Relaxed structures from a DFT study of an adlayer of NO on Ir(211)

They can include metastable forms and reference structures, such as a clean host or a free molecule. Learned potentials proposed many of the starting structures, and made any amorphous part.

A slab (Ir72N8O8), relaxed in rev-vdW-DF2 with the first 36 atoms held:
88
Lattice="10.5678 0 0 -2.1136 10.3543 0 0 0 25" pbc="T T F"
Ir 9.511 0.863 6
Ir 7.397 2.589 6
Ir 5.284 4.314 6
Ir 3.17 6.04 6
Ir 1.057 7.766 6
Ir -1.057 9.492 6
Ir 3.523 0 6.788
Ir 1.409 1.726 6.788
Ir -0.705 3.451 6.788
Ir 7.75 5.177 6.788
Ir 5.636 6.903 6.788
Ir 3.523 8.629 6.788
Ir 5.988 0.863 7.575
Ir 3.875 2.589 7.575
Ir 1.761 4.314 7.575
Ir -0.352 6.04 7.575
Ir 8.102 7.766 7.575
Ir 5.988 9.492 7.575
Ir 0 0 8.363
Ir 8.454 1.726 8.363
Ir 6.341 3.451 8.363
Ir 4.227 5.177 8.363
Ir 2.114 6.903 8.363
Ir 0 8.629 8.363
Ir 2.466 0.863 9.151
Ir 0.352 2.589 9.151
Ir 8.806 4.314 9.151
Ir 6.693 6.04 9.151
Ir 4.579 7.766 9.151
Ir 2.466 9.492 9.151
Ir 7.045 0 9.938
Ir 4.932 1.726 9.938
Ir 2.818 3.451 9.938
Ir 0.705 5.177 9.938
Ir -1.409 6.903 9.938
Ir 7.045 8.629 9.938
Ir 9.494 0.854 10.719
Ir 7.393 2.57 10.719
Ir 5.263 4.289 10.698
Ir 3.153 6.031 10.719
Ir 1.052 7.747 10.719
Ir -1.077 9.466 10.699
Ir 9.86 3.447 11.447
Ir 3.519 8.625 11.447
Ir 1.391 1.713 11.465
Ir 7.741 5.156 11.465
Ir 5.618 6.89 11.464
Ir 1.401 10.334 11.465
Ir 5.995 0.859 12.31
Ir 3.875 2.589 12.3
Ir 1.756 4.32 12.31
Ir -0.346 6.036 12.31
Ir 8.102 7.766 12.3
Ir 5.984 9.497 12.31
Ir 6.328 3.476 13.072
Ir 4.254 5.169 13.073
Ir -0.013 8.653 13.073
Ir -2.087 10.347 13.072
Ir 8.427 1.692 13.177
Ir 2.086 6.869 13.177
Ir 2.454 0.848 13.771
Ir 0.368 2.534 13.828
Ir 8.75 4.319 13.828
Ir 6.681 6.025 13.771
Ir 4.595 7.711 13.827
Ir 2.409 9.496 13.828
Ir 4.957 1.768 14.638
Ir 2.853 3.48 14.639
Ir -1.388 6.942 14.639
Ir 7.082 8.661 14.638
Ir 0.654 5.115 14.664
Ir 4.88 10.29 14.663
N 9.173 2.606 14.916
N 2.833 7.783 14.915
O 8.981 2.369 16.097
O 2.641 7.547 16.096
N 5.352 2.161 16.321
N 3.153 3.929 16.328
N -1.011 7.323 16.329
N 7.39 9.13 16.32
N 0.565 5.005 16.431
N 4.788 10.178 16.43
O 5.726 2.537 17.362
O 3.441 4.353 17.377
O -0.656 7.688 17.38
O 7.686 9.574 17.359
O 0.473 4.891 17.587
O 4.692 10.059 17.586

A slab (Ir72N8O8), relaxed in rev-vdW-DF2 with the first 36 atoms held:
88
Lattice="10.5678 0 0 -2.1136 10.3543 0 0 0 25" pbc="T T F"
Ir 9.511 0.863 6
Ir 7.397 2.589 6
Ir 5.284 4.314 6
Ir 3.17 6.04 6
Ir 1.057 7.766 6
Ir -1.057 9.492 6
Ir 3.523 0 6.788
Ir 1.409 1.726 6.788
Ir -0.705 3.451 6.788
Ir 7.75 5.177 6.788
Ir 5.636 6.903 6.788
Ir 3.523 8.629 6.788
Ir 5.988 0.863 7.575
Ir 3.875 2.589 7.575
Ir 1.761 4.314 7.575
Ir -0.352 6.04 7.575
Ir 8.102 7.766 7.575
Ir 5.988 9.492 7.575
Ir 0 0 8.363
Ir 8.454 1.726 8.363
Ir 6.341 3.451 8.363
Ir 4.227 5.177 8.363
Ir 2.114 6.903 8.363
Ir 0 8.629 8.363
Ir 2.466 0.863 9.151
Ir 0.352 2.589 9.151
Ir 8.806 4.314 9.151
Ir 6.693 6.04 9.151
Ir 4.579 7.766 9.151
Ir 2.466 9.492 9.151
Ir 7.045 0 9.938
Ir 4.932 1.726 9.938
Ir 2.818 3.451 9.938
Ir 0.705 5.177 9.938
Ir -1.409 6.903 9.938
Ir 7.045 8.629 9.938
Ir 9.502 0.844 10.719
Ir 7.38 2.567 10.701
Ir 5.27 4.299 10.702
Ir 3.161 6.023 10.705
Ir 1.044 7.745 10.697
Ir -1.076 9.482 10.714
Ir 1.398 1.726 11.449
Ir 9.85 3.44 11.496
Ir 7.741 5.161 11.464
Ir 5.642 6.887 11.479
Ir 3.515 8.61 11.466
Ir 1.392 10.349 11.463
Ir 5.992 0.855 12.3
Ir 3.864 2.585 12.303
Ir 1.764 4.316 12.312
Ir -0.353 6.043 12.307
Ir 8.104 7.769 12.316
Ir 6 9.497 12.316
Ir 6.312 3.417 13.043
Ir 0.05 8.633 13.038
Ir 8.436 1.739 13.051
Ir 4.234 5.204 13.06
Ir 2.122 6.91 13.111
Ir 8.43 10.322 13.188
Ir 2.459 0.842 13.822
Ir 0.336 2.588 13.822
Ir 4.549 7.737 13.762
Ir 2.457 9.464 13.766
Ir 8.759 4.276 13.88
Ir 6.654 5.955 13.876
Ir 7.09 0.04 14.639
Ir 4.898 1.677 14.648
Ir 2.901 3.555 14.645
Ir -1.264 7.072 14.648
Ir 0.675 5.15 14.663
Ir 6.977 8.524 14.668
N 0.716 0.89 14.933
N 7.465 4.813 15.3
O 0.521 0.651 16.112
N -0.773 7.689 16.236
N 7.501 0.484 16.305
N 3.322 4.078 16.283
N 4.921 1.704 16.418
O 7.249 4.559 16.449
N 0.664 5.18 16.432
N 6.959 8.424 16.437
O -0.287 8.275 17.121
O 7.888 0.877 17.334
O 3.705 4.577 17.268
O 4.916 1.71 17.586
O 0.638 5.206 17.6
O 6.977 8.322 17.599

A slab (Ir72N10O10), relaxed in rev-vdW-DF2 with the first 36 atoms held:
92
Lattice="10.5678 0 0 -2.1136 10.3543 0 0 0 25" pbc="T T F"
Ir 9.511 0.863 6
Ir 7.397 2.589 6
Ir 5.284 4.314 6
Ir 3.17 6.04 6
Ir 1.057 7.766 6
Ir -1.057 9.492 6
Ir 3.523 0 6.788
Ir 1.409 1.726 6.788
Ir -0.705 3.451 6.788
Ir 7.75 5.177 6.788
Ir 5.636 6.903 6.788
Ir 3.523 8.629 6.788
Ir 5.988 0.863 7.575
Ir 3.875 2.589 7.575
Ir 1.761 4.314 7.575
Ir -0.352 6.04 7.575
Ir 8.102 7.766 7.575
Ir 5.988 9.492 7.575
Ir 0 0 8.363
Ir 8.454 1.726 8.363
Ir 6.341 3.451 8.363
Ir 4.227 5.177 8.363
Ir 2.114 6.903 8.363
Ir 0 8.629 8.363
Ir 2.466 0.863 9.151
Ir 0.352 2.589 9.151
Ir 8.806 4.314 9.151
Ir 6.693 6.04 9.151
Ir 4.579 7.766 9.151
Ir 2.466 9.492 9.151
Ir 7.045 0 9.938
Ir 4.932 1.726 9.938
Ir 2.818 3.451 9.938
Ir 0.705 5.177 9.938
Ir -1.409 6.903 9.938
Ir 7.045 8.629 9.938
Ir 9.504 0.853 10.729
Ir 7.389 2.579 10.729
Ir 5.28 4.298 10.704
Ir 3.155 6.036 10.706
Ir 1.056 7.75 10.706
Ir -1.072 9.485 10.704
Ir 1.4 1.72 11.447
Ir 7.746 5.167 11.448
Ir 3.517 8.621 11.448
Ir 9.855 3.441 11.459
Ir 5.617 6.884 11.47
Ir 1.395 10.332 11.47
Ir 5.988 0.859 12.313
Ir 3.879 2.582 12.3
Ir 1.749 4.295 12.317
Ir -0.368 6.023 12.318
Ir 8.096 7.767 12.3
Ir 5.986 9.489 12.313
Ir 4.218 5.178 13.022
Ir 0.003 8.621 13.021
Ir 8.421 1.685 13.174
Ir 6.285 3.425 13.191
Ir 2.085 6.868 13.168
Ir 8.44 10.295 13.191
Ir 2.454 0.838 13.796
Ir 6.671 6.024 13.796
Ir 4.557 7.721 13.82
Ir 2.426 9.461 13.819
Ir 0.366 2.553 13.858
Ir 8.769 4.321 13.858
Ir 4.854 1.647 14.672
Ir 2.902 3.575 14.65
Ir 0.667 5.133 14.68
Ir -1.306 7.011 14.65
Ir 6.982 8.537 14.672
Ir 4.91 10.33 14.661
N 9.17 2.603 14.949
N 0.812 0.764 14.97
N 6.927 4.4 14.97
N 2.835 7.787 14.951
O 0.62 0.512 16.14
O 8.977 2.366 16.121
O 6.718 4.162 16.14
O 2.639 7.548 16.128
N 3.355 4.137 16.267
N -0.85 7.569 16.268
N 7.158 0.142 16.42
N 4.779 1.668 16.442
N 7.016 8.471 16.442
N 0.669 5.137 16.451
O 3.735 4.666 17.234
O -0.413 8.052 17.235
O 7.274 0.29 17.57
O 4.684 1.701 17.603
O 0.67 5.144 17.617
O 7.062 8.39 17.604

A slab (Ir72N10O10), relaxed in rev-vdW-DF2 with the first 36 atoms held:
92
Lattice="10.5678 0 0 -2.1136 10.3543 0 0 0 25" pbc="T T F"
Ir 9.511 0.863 6
Ir 7.397 2.589 6
Ir 5.284 4.314 6
Ir 3.17 6.04 6
Ir 1.057 7.766 6
Ir -1.057 9.492 6
Ir 3.523 0 6.788
Ir 1.409 1.726 6.788
Ir -0.705 3.451 6.788
Ir 7.75 5.177 6.788
Ir 5.636 6.903 6.788
Ir 3.523 8.629 6.788
Ir 5.988 0.863 7.575
Ir 3.875 2.589 7.575
Ir 1.761 4.314 7.575
Ir -0.352 6.04 7.575
Ir 8.102 7.766 7.575
Ir 5.988 9.492 7.575
Ir 0 0 8.363
Ir 8.454 1.726 8.363
Ir 6.341 3.451 8.363
Ir 4.227 5.177 8.363
Ir 2.114 6.903 8.363
Ir 0 8.629 8.363
Ir 2.466 0.863 9.151
Ir 0.352 2.589 9.151
Ir 8.806 4.314 9.151
Ir 6.693 6.04 9.151
Ir 4.579 7.766 9.151
Ir 2.466 9.492 9.151
Ir 7.045 0 9.938
Ir 4.932 1.726 9.938
Ir 2.818 3.451 9.938
Ir 0.705 5.177 9.938
Ir -1.409 6.903 9.938
Ir 7.045 8.629 9.938
Ir 9.506 0.851 10.686
Ir 7.386 2.574 10.676
Ir 5.273 4.307 10.686
Ir 3.165 6.028 10.686
Ir 1.045 7.751 10.676
Ir -1.068 9.484 10.686
Ir 3.506 0.006 11.489
Ir -0.695 3.436 11.489
Ir 7.733 5.183 11.489
Ir 3.532 8.613 11.489
Ir 1.395 1.709 11.56
Ir 5.622 6.886 11.56
Ir 5.995 0.871 12.295
Ir 3.867 2.582 12.299
Ir 1.757 4.306 12.299
Ir -0.346 6.048 12.295
Ir 8.094 7.759 12.299
Ir 5.984 9.483 12.299
Ir 8.45 1.744 13.023
Ir 6.359 3.45 13.023
Ir 4.204 5.149 13.02
Ir 2.109 6.921 13.023
Ir 0.018 8.628 13.023
Ir 8.431 10.326 13.02
Ir 8.791 4.296 13.738
Ir 2.451 9.473 13.738
Ir 2.434 0.766 13.982
Ir 0.264 2.538 13.983
Ir 6.661 5.943 13.982
Ir 4.491 7.715 13.982
Ir 7.124 0.111 14.693
Ir 5.024 1.825 14.693
Ir 2.906 3.559 14.711
Ir 0.784 5.288 14.693
Ir -1.317 7.002 14.693
Ir 7.133 8.736 14.711
N 2.224 0.345 15.697
N -0.106 2.252 15.698
N 6.452 5.523 15.697
N 4.12 7.428 15.697
N 6.559 1.562 15.864
N 0.218 6.739 15.864
N 4.105 2.842 16.088
N 1.967 4.594 16.087
N 8.332 8.02 16.088
N 6.193 9.771 16.087
O 2.049 0.094 16.82
O -0.314 2.034 16.823
O 6.991 2.091 16.843
O 6.278 5.274 16.821
O 3.91 7.209 16.822
O 0.649 7.267 16.844
O 4.242 2.983 17.268
O 2.08 4.758 17.267
O 8.469 8.161 17.268
O 6.306 9.935 17.267

A slab (Ir72N10O10), relaxed in rev-vdW-DF2 with the first 36 atoms held:
92
Lattice="10.5678 0 0 -2.1136 10.3543 0 0 0 25" pbc="T T F"
Ir 9.511 0.863 6
Ir 7.397 2.589 6
Ir 5.284 4.314 6
Ir 3.17 6.04 6
Ir 1.057 7.766 6
Ir -1.057 9.492 6
Ir 3.523 0 6.788
Ir 1.409 1.726 6.788
Ir -0.705 3.451 6.788
Ir 7.75 5.177 6.788
Ir 5.636 6.903 6.788
Ir 3.523 8.629 6.788
Ir 5.988 0.863 7.575
Ir 3.875 2.589 7.575
Ir 1.761 4.314 7.575
Ir -0.352 6.04 7.575
Ir 8.102 7.766 7.575
Ir 5.988 9.492 7.575
Ir 0 0 8.363
Ir 8.454 1.726 8.363
Ir 6.341 3.451 8.363
Ir 4.227 5.177 8.363
Ir 2.114 6.903 8.363
Ir 0 8.629 8.363
Ir 2.466 0.863 9.151
Ir 0.352 2.589 9.151
Ir 8.806 4.314 9.151
Ir 6.693 6.04 9.151
Ir 4.579 7.766 9.151
Ir 2.466 9.492 9.151
Ir 7.045 0 9.938
Ir 4.932 1.726 9.938
Ir 2.818 3.451 9.938
Ir 0.705 5.177 9.938
Ir -1.409 6.903 9.938
Ir 7.045 8.629 9.938
Ir 9.505 0.855 10.738
Ir 7.393 2.57 10.706
Ir 5.266 4.306 10.705
Ir 3.164 6.032 10.738
Ir 1.052 7.747 10.706
Ir -1.074 9.483 10.706
Ir 1.4 1.72 11.449
Ir 9.86 3.442 11.449
Ir 5.628 6.897 11.449
Ir 3.519 8.619 11.449
Ir 7.732 5.155 11.469
Ir 1.391 10.332 11.469
Ir 5.988 0.854 12.3
Ir 3.868 2.586 12.299
Ir 1.751 4.3 12.325
Ir -0.353 6.031 12.301
Ir 8.095 7.763 12.3
Ir 5.978 9.477 12.324
Ir 6.339 3.449 13.037
Ir -0.002 8.626 13.037
Ir 8.406 1.703 13.173
Ir 4.215 5.126 13.174
Ir 2.065 6.881 13.173
Ir 8.443 10.303 13.174
Ir 2.486 0.827 13.82
Ir 8.767 4.326 13.821
Ir 6.713 6.004 13.821
Ir 2.426 9.504 13.82
Ir 0.321 2.55 13.855
Ir 4.548 7.727 13.854
Ir 4.992 1.8 14.637
Ir -1.349 6.977 14.638
Ir 2.782 3.41 14.668
Ir 0.67 5.136 14.668
Ir 7.009 8.588 14.668
Ir 4.896 10.312 14.668
N 0.794 0.798 14.952
N 9.079 2.663 14.952
N 5.021 5.976 14.953
N 2.737 7.84 14.952
O 0.601 0.554 16.126
O 8.879 2.422 16.126
O 4.826 5.732 16.126
O 2.538 7.601 16.126
N 5.445 2.359 16.259
N -0.899 7.531 16.262
N 7.002 0.024 16.439
N 2.848 3.415 16.439
N 0.667 5.202 16.439
N 7.075 8.598 16.439
O 5.863 2.874 17.22
O -0.486 8.04 17.227
O 6.994 0.084 17.603
O 2.902 3.421 17.603
O 0.665 5.262 17.603
O 7.129 8.61 17.603

A slab (Ir72N10O10), relaxed in rev-vdW-DF2 with the first 36 atoms held:
92
Lattice="10.5678 0 0 -2.1136 10.3543 0 0 0 25" pbc="T T F"
Ir 9.511 0.863 6
Ir 7.397 2.589 6
Ir 5.284 4.314 6
Ir 3.17 6.04 6
Ir 1.057 7.766 6
Ir -1.057 9.492 6
Ir 3.523 0 6.788
Ir 1.409 1.726 6.788
Ir -0.705 3.451 6.788
Ir 7.75 5.177 6.788
Ir 5.636 6.903 6.788
Ir 3.523 8.629 6.788
Ir 5.988 0.863 7.575
Ir 3.875 2.589 7.575
Ir 1.761 4.314 7.575
Ir -0.352 6.04 7.575
Ir 8.102 7.766 7.575
Ir 5.988 9.492 7.575
Ir 0 0 8.363
Ir 8.454 1.726 8.363
Ir 6.341 3.451 8.363
Ir 4.227 5.177 8.363
Ir 2.114 6.903 8.363
Ir 0 8.629 8.363
Ir 2.466 0.863 9.151
Ir 0.352 2.589 9.151
Ir 8.806 4.314 9.151
Ir 6.693 6.04 9.151
Ir 4.579 7.766 9.151
Ir 2.466 9.492 9.151
Ir 7.045 0 9.938
Ir 4.932 1.726 9.938
Ir 2.818 3.451 9.938
Ir 0.705 5.177 9.938
Ir -1.409 6.903 9.938
Ir 7.045 8.629 9.938
Ir 9.505 0.854 10.692
Ir 7.384 2.571 10.679
Ir 5.276 4.307 10.692
Ir 3.165 6.027 10.683
Ir 1.046 7.752 10.677
Ir -1.069 9.483 10.683
Ir 3.505 0.005 11.49
Ir -0.695 3.435 11.49
Ir 7.732 5.183 11.49
Ir 3.531 8.612 11.491
Ir 1.397 1.715 11.552
Ir 5.629 6.889 11.552
Ir 5.993 0.868 12.282
Ir 3.867 2.584 12.31
Ir 1.757 4.303 12.293
Ir -0.343 6.051 12.3
Ir 8.093 7.759 12.293
Ir 5.986 9.482 12.31
Ir 8.438 1.745 13.042
Ir 6.363 3.438 13.042
Ir 4.208 5.162 13.016
Ir 2.111 6.915 13.018
Ir 0.013 8.628 13.019
Ir 8.443 10.333 13.015
Ir 8.79 4.294 13.738
Ir 2.452 9.474 13.734
Ir 2.432 0.763 13.996
Ir 0.269 2.544 13.978
Ir 6.666 5.949 13.978
Ir 4.489 7.712 13.996
Ir 7.101 0.094 14.69
Ir 5.014 1.798 14.69
Ir 2.912 3.587 14.703
Ir 0.791 5.292 14.694
Ir -1.313 7.01 14.694
Ir 7.16 8.747 14.703
N 2.209 0.353 15.71
N -0.069 2.317 15.709
N 6.512 5.572 15.709
N 4.133 7.411 15.71
N 0.234 6.757 15.85
N 4.25 3.025 16.011
N 6.343 9.946 16.011
N 6.038 0.922 16.11
N 1.954 4.578 16.099
N 8.322 8.006 16.099
O 2.068 0.125 16.843
O 3.939 7.226 16.843
O 0.671 7.292 16.824
O -0.242 2.187 16.854
O 6.42 5.373 16.853
O 4.476 3.279 17.158
O 6.548 10.219 17.157
O 6.028 0.91 17.304
O 2.061 4.736 17.28
O 8.455 8.141 17.28

A slab (Ir72N12O12), relaxed in rev-vdW-DF2 with the first 36 atoms held:
96
Lattice="10.5678 0 0 -2.1136 10.3543 0 0 0 25" pbc="T T F"
Ir 9.511 0.863 6
Ir 7.397 2.589 6
Ir 5.284 4.314 6
Ir 3.17 6.04 6
Ir 1.057 7.766 6
Ir -1.057 9.492 6
Ir 3.523 0 6.788
Ir 1.409 1.726 6.788
Ir -0.705 3.451 6.788
Ir 7.75 5.177 6.788
Ir 5.636 6.903 6.788
Ir 3.523 8.629 6.788
Ir 5.988 0.863 7.575
Ir 3.875 2.589 7.575
Ir 1.761 4.314 7.575
Ir -0.352 6.04 7.575
Ir 8.102 7.766 7.575
Ir 5.988 9.492 7.575
Ir 0 0 8.363
Ir 8.454 1.726 8.363
Ir 6.341 3.451 8.363
Ir 4.227 5.177 8.363
Ir 2.114 6.903 8.363
Ir 0 8.629 8.363
Ir 2.466 0.863 9.151
Ir 0.352 2.589 9.151
Ir 8.806 4.314 9.151
Ir 6.693 6.04 9.151
Ir 4.579 7.766 9.151
Ir 2.466 9.492 9.151
Ir 7.045 0 9.938
Ir 4.932 1.726 9.938
Ir 2.818 3.451 9.938
Ir 0.705 5.177 9.938
Ir -1.409 6.903 9.938
Ir 7.045 8.629 9.938
Ir 9.504 0.853 10.678
Ir 7.39 2.58 10.678
Ir 5.276 4.305 10.677
Ir 3.163 6.03 10.678
Ir 1.049 7.757 10.678
Ir -1.064 9.482 10.677
Ir 1.402 1.718 11.526
Ir 9.858 3.445 11.52
Ir 7.743 5.169 11.526
Ir 5.629 6.895 11.526
Ir 3.517 8.622 11.52
Ir 1.403 10.346 11.526
Ir 5.982 0.853 12.306
Ir 3.867 2.579 12.299
Ir 1.753 4.306 12.306
Ir -0.359 6.03 12.306
Ir 8.094 7.756 12.299
Ir 5.98 9.483 12.306
Ir 8.448 1.718 12.998
Ir 6.327 3.434 13
Ir 4.213 5.16 13
Ir 2.107 6.895 12.998
Ir -0.014 8.612 13
Ir 8.44 10.338 13
Ir 2.412 0.796 13.947
Ir 6.639 5.974 13.948
Ir 0.307 2.535 13.96
Ir 8.763 4.259 13.96
Ir 4.535 7.712 13.961
Ir 2.422 9.436 13.96
Ir 7.186 0.172 14.706
Ir 5.048 1.873 14.703
Ir 2.939 3.595 14.703
Ir 0.845 5.349 14.706
Ir -1.292 7.05 14.703
Ir 7.166 8.773 14.703
N 2.086 0.397 15.655
N 0.074 2.247 15.704
N 8.527 3.973 15.704
N 6.312 5.573 15.655
N 4.302 7.425 15.705
N 2.186 9.149 15.704
N 6.357 1.324 16.046
N 2.14 4.769 16.045
N 0.016 6.5 16.046
N 6.367 9.945 16.046
N 4.073 2.832 16.099
N 8.301 8.009 16.099
O 1.825 0.077 16.747
O 6.05 5.252 16.746
O -0.028 2.107 16.859
O 8.41 3.843 16.859
O 4.2 7.285 16.859
O 2.069 9.019 16.859
O 6.558 1.585 17.195
O 2.358 5.02 17.194
O 0.217 6.762 17.195
O 6.584 10.196 17.195
O 4.122 2.892 17.292
O 8.351 8.07 17.292

A slab (Ir72N12O12), relaxed in rev-vdW-DF2 with the first 36 atoms held:
96
Lattice="10.5678 0 0 -2.1136 10.3543 0 0 0 25" pbc="T T F"
Ir 9.511 0.863 6
Ir 7.397 2.589 6
Ir 5.284 4.314 6
Ir 3.17 6.04 6
Ir 1.057 7.766 6
Ir -1.057 9.492 6
Ir 3.523 0 6.788
Ir 1.409 1.726 6.788
Ir -0.705 3.451 6.788
Ir 7.75 5.177 6.788
Ir 5.636 6.903 6.788
Ir 3.523 8.629 6.788
Ir 5.988 0.863 7.575
Ir 3.875 2.589 7.575
Ir 1.761 4.314 7.575
Ir -0.352 6.04 7.575
Ir 8.102 7.766 7.575
Ir 5.988 9.492 7.575
Ir 0 0 8.363
Ir 8.454 1.726 8.363
Ir 6.341 3.451 8.363
Ir 4.227 5.177 8.363
Ir 2.114 6.903 8.363
Ir 0 8.629 8.363
Ir 2.466 0.863 9.151
Ir 0.352 2.589 9.151
Ir 8.806 4.314 9.151
Ir 6.693 6.04 9.151
Ir 4.579 7.766 9.151
Ir 2.466 9.492 9.151
Ir 7.045 0 9.938
Ir 4.932 1.726 9.938
Ir 2.818 3.451 9.938
Ir 0.705 5.177 9.938
Ir -1.409 6.903 9.938
Ir 7.045 8.629 9.938
Ir 9.503 0.854 10.678
Ir 7.39 2.579 10.677
Ir 5.277 4.305 10.678
Ir 3.162 6.031 10.678
Ir 1.049 7.756 10.677
Ir -1.064 9.482 10.678
Ir 1.404 1.719 11.52
Ir 9.857 3.443 11.526
Ir 7.743 5.169 11.526
Ir 5.631 6.896 11.52
Ir 3.516 8.62 11.526
Ir 1.402 10.347 11.526
Ir 5.981 0.854 12.3
Ir 3.866 2.58 12.306
Ir 1.755 4.304 12.306
Ir -0.36 6.031 12.299
Ir 8.094 7.757 12.307
Ir 5.982 9.481 12.306
Ir 8.44 1.708 13.001
Ir 6.327 3.435 13
Ir 4.221 5.17 12.998
Ir 2.099 6.886 13
Ir -0.014 8.612 13
Ir 8.448 10.347 12.998
Ir 8.752 4.248 13.947
Ir 2.411 9.425 13.948
Ir 2.421 0.81 13.961
Ir 0.308 2.533 13.961
Ir 6.648 5.986 13.961
Ir 4.535 7.711 13.96
Ir 7.162 0.146 14.704
Ir 5.053 1.871 14.703
Ir 2.958 3.624 14.706
Ir 0.82 5.323 14.703
Ir -1.288 7.047 14.703
Ir 7.186 8.801 14.706
N 2.196 0.53 15.707
N 0.066 2.237 15.702
N 8.428 3.851 15.655
N 6.413 5.698 15.705
N 4.3 7.425 15.704
N 2.08 9.02 15.653
N 4.251 3.041 16.047
N 2.13 4.777 16.045
N 8.494 8.233 16.039
N 6.191 1.112 16.098
N -0.162 6.274 16.1
N 6.344 9.935 16.053
O 8.169 3.534 16.749
O 1.812 8.692 16.741
O 2.104 0.402 16.864
O -0.061 2.094 16.854
O 6.31 5.558 16.86
O 4.182 7.298 16.859
O 4.466 3.289 17.197
O 2.331 5.04 17.194
O 8.722 8.496 17.183
O 6.535 10.181 17.207
O 6.243 1.177 17.29
O -0.12 6.326 17.294

A slab (Ir72N12O12), relaxed in rev-vdW-DF2 with the first 36 atoms held:
96
Lattice="10.5678 0 0 -2.1136 10.3543 0 0 0 25" pbc="T T F"
Ir 9.511 0.863 6
Ir 7.397 2.589 6
Ir 5.284 4.314 6
Ir 3.17 6.04 6
Ir 1.057 7.766 6
Ir -1.057 9.492 6
Ir 3.523 0 6.788
Ir 1.409 1.726 6.788
Ir -0.705 3.451 6.788
Ir 7.75 5.177 6.788
Ir 5.636 6.903 6.788
Ir 3.523 8.629 6.788
Ir 5.988 0.863 7.575
Ir 3.875 2.589 7.575
Ir 1.761 4.314 7.575
Ir -0.352 6.04 7.575
Ir 8.102 7.766 7.575
Ir 5.988 9.492 7.575
Ir 0 0 8.363
Ir 8.454 1.726 8.363
Ir 6.341 3.451 8.363
Ir 4.227 5.177 8.363
Ir 2.114 6.903 8.363
Ir 0 8.629 8.363
Ir 2.466 0.863 9.151
Ir 0.352 2.589 9.151
Ir 8.806 4.314 9.151
Ir 6.693 6.04 9.151
Ir 4.579 7.766 9.151
Ir 2.466 9.492 9.151
Ir 7.045 0 9.938
Ir 4.932 1.726 9.938
Ir 2.818 3.451 9.938
Ir 0.705 5.177 9.938
Ir -1.409 6.903 9.938
Ir 7.045 8.629 9.938
Ir 9.504 0.853 10.678
Ir 7.39 2.58 10.678
Ir 5.276 4.305 10.677
Ir 3.163 6.03 10.678
Ir 1.049 7.757 10.678
Ir -1.064 9.482 10.677
Ir 1.402 1.718 11.526
Ir 9.858 3.445 11.52
Ir 7.744 5.169 11.526
Ir 5.629 6.895 11.526
Ir 3.517 8.622 11.52
Ir 1.403 10.346 11.526
Ir 5.982 0.853 12.307
Ir 3.867 2.579 12.299
Ir 1.752 4.306 12.306
Ir -0.359 6.03 12.307
Ir 8.094 7.756 12.299
Ir 5.98 9.483 12.307
Ir 8.448 1.718 12.998
Ir 6.327 3.435 13
Ir 4.213 5.16 13.001
Ir 2.107 6.895 12.998
Ir -0.014 8.612 13
Ir 8.44 10.337 13.001
Ir 2.411 0.796 13.947
Ir 6.638 5.973 13.947
Ir 0.307 2.534 13.96
Ir 8.763 4.26 13.961
Ir 4.534 7.712 13.96
Ir 2.422 9.437 13.961
Ir 7.186 0.172 14.707
Ir 5.048 1.873 14.703
Ir 2.938 3.594 14.704
Ir 0.846 5.349 14.707
Ir -1.292 7.05 14.703
Ir 7.165 8.772 14.704
N 2.083 0.394 15.654
N 0.069 2.242 15.703
N 8.532 3.98 15.707
N 6.31 5.571 15.654
N 4.299 7.422 15.704
N 2.19 9.154 15.706
N 6.364 1.334 16.042
N 2.136 4.763 16.048
N 0.021 6.508 16.043
N 6.359 9.936 16.05
N 4.071 2.827 16.099
N 8.3 8.007 16.099
O 1.82 0.071 16.745
O 6.046 5.247 16.744
O -0.041 2.094 16.856
O 8.422 3.861 16.863
O 4.193 7.277 16.858
O 2.077 9.031 16.861
O 6.573 1.606 17.187
O 2.35 5.009 17.198
O 0.227 6.776 17.19
O 6.568 10.178 17.202
O 4.118 2.884 17.293
O 8.348 8.065 17.292
